Relaxed point defects in MoZr4Ge3 (I4/mcm)

Each is one defect in a periodic cell, named by the atoms that it adds and removes. Nearby atoms may have rearranged, and its site needn't be the most stable one. Unless it was free, the lattice is the bulk crystal's, which may come from another functional.

One Zr vacancy (Ge18Mo6Zr23), relaxed in r2SCAN:
47
Lattice="0 10.5578 0 5.2789 -5.2789 7.9553 21.1156 0 15.9106" pbc="T T T"
Zr 2.335 0.871 2.632
Zr 2.957 6.145 2.641
Ge 5.276 5.294 3.996
Ge 3.622 1.634 5.295
Zr 6.107 2.952 5.3
Zr 4.5 7.656 5.436
Mo 5.269 0.031 6.617
Ge 5.315 5.313 6.662
Zr 7.93 -1.091 7.955
Ge 6.944 1.597 7.955
Zr 9.734 2.339 7.955
Zr 7.596 4.379 7.955
Ge 8.955 6.847 7.955
Ge 10.495 -0.027 9.259
Mo 10.593 5.252 9.274
Zr 9.731 -2.332 10.623
Zr 12.864 -0.851 10.592
Zr 11.383 2.327 10.617
Ge 8.916 3.663 10.641
Zr 13.536 4.434 10.592
Ge 12.228 6.914 10.6
Mo 10.56 -5.244 11.922
Mo 15.839 0.035 11.944
Ge 14.195 -1.616 13.225
Zr 15.01 2.947 13.243
Ge 12.226 3.682 13.173
Zr 16.662 7.606 13.249
Zr 12.893 0.871 13.278
Ge 17.507 1.635 13.265
Zr 13.515 6.145 13.269
Mo 15.872 -0.027 14.592
Ge 15.773 5.252 14.607
Ge 17.501 -1.656 15.911
Zr 18.769 0.818 15.911
Zr 16.706 2.954 15.911
Ge 19.506 3.67 15.911
Zr 18.108 6.137 15.911
Zr 20.284 8.229 15.911
Ge 21.152 0.034 17.204
Mo 21.106 5.31 17.249
Zr 20.337 2.377 18.429
Ge 19.459 -3.644 18.57
Zr 21.944 -2.326 18.566
Ge 22.784 3.682 18.648
Ge 21.113 0.015 19.87
Zr 23.422 -0.851 21.229
Zr 24.094 4.434 21.229

One Mo vacancy (Ge18Mo5Zr24), relaxed in r2SCAN:
47
Lattice="0 10.5578 0 5.2789 -5.2789 7.9553 21.1156 0 15.9106" pbc="T T T"
Zr 2.325 0.849 2.656
Zr 2.978 6.142 2.673
Mo 5.279 0 4.054
Ge 3.643 1.636 5.335
Zr 6.128 2.969 5.292
Zr 4.429 7.589 5.292
Ge 6.915 8.921 5.335
Ge 5.279 5.279 6.632
Mo 5.279 0 6.652
Zr 6.142 -2.978 7.934
Zr 8.257 -0.864 7.934
Ge 8.938 6.899 7.949
Ge 6.883 1.604 7.954
Zr 9.709 2.325 7.951
Zr 7.604 4.43 7.951
Ge 10.558 0 9.281
Mo 10.558 5.279 9.281
Zr 9.709 -2.325 10.612
Zr 12.858 -0.864 10.628
Zr 11.407 2.325 10.612
Ge 8.938 3.659 10.614
Zr 13.512 4.43 10.612
Ge 12.177 6.899 10.614
Ge 10.558 0 11.93
Ge 14.2 -1.636 13.228
Ge 17.473 1.636 13.228
Zr 13.527 6.128 13.247
Zr 12.868 0.85 13.27
Zr 14.987 2.969 13.27
Zr 16.686 7.589 13.27
Mo 15.837 0 14.509
Ge 15.837 5.279 14.588
Ge 17.456 -1.62 15.904
Zr 18.791 0.849 15.906
Zr 16.686 2.954 15.906
Ge 19.511 3.675 15.909
Zr 18.137 6.142 15.889
Zr 20.252 8.257 15.889
Ge 21.116 0 17.236
Ge 19.511 -3.675 18.564
Zr 21.979 -2.301 18.583
Zr 20.252 2.301 18.583
Ge 22.72 3.675 18.564
Ge 21.116 0 19.885
Mo 21.116 5.279 19.866
Zr 23.426 -0.85 21.202
Zr 24.084 4.429 21.226

One Ge vacancy (Ge17Mo6Zr24), relaxed in r2SCAN:
47
Lattice="0 10.5578 0 5.2789 -5.2789 7.9553 21.1156 0 15.9106" pbc="T T T"
Zr 2.314 0.836 2.637
Zr 2.955 6.131 2.66
Ge 5.279 5.279 4.01
Ge 3.643 1.636 5.304
Zr 6.124 2.956 5.306
Zr 4.434 7.601 5.306
Ge 6.915 8.922 5.304
Mo 5.279 0 6.631
Ge 5.279 5.279 6.729
Zr 8.234 -0.852 7.947
Zr 9.705 2.324 7.947
Zr 6.115 -2.965 7.97
Ge 6.909 1.638 7.961
Zr 7.593 4.442 7.97
Ge 8.92 6.909 7.961
Ge 10.558 0 9.281
Mo 10.558 5.279 9.281
Zr 9.705 -2.324 10.616
Zr 12.882 -0.852 10.616
Zr 11.41 2.324 10.616
Ge 8.92 3.649 10.601
Zr 13.523 4.442 10.592
Ge 12.196 6.909 10.601
Mo 10.558 5.279 11.931
Ge 14.201 -1.636 13.259
Zr 12.88 0.845 13.261
Ge 17.473 1.636 13.259
Zr 14.992 2.956 13.257
Zr 13.514 6.124 13.257
Zr 16.681 7.601 13.257
Mo 15.837 0 14.587
Ge 15.837 5.279 14.552
Ge 17.475 -1.63 15.916
Zr 18.802 0.836 15.925
Zr 16.689 2.955 15.902
Ge 19.485 3.641 15.916
Zr 18.16 6.131 15.902
Zr 20.279 8.244 15.925
Mo 21.116 5.279 17.236
Zr 21.952 -2.314 18.548
Zr 20.279 2.314 18.548
Ge 19.485 -3.641 18.557
Ge 22.746 3.641 18.557
Ge 21.116 0 19.789
Mo 21.116 5.279 19.886
Zr 23.438 -0.845 21.212
Zr 24.072 4.434 21.216
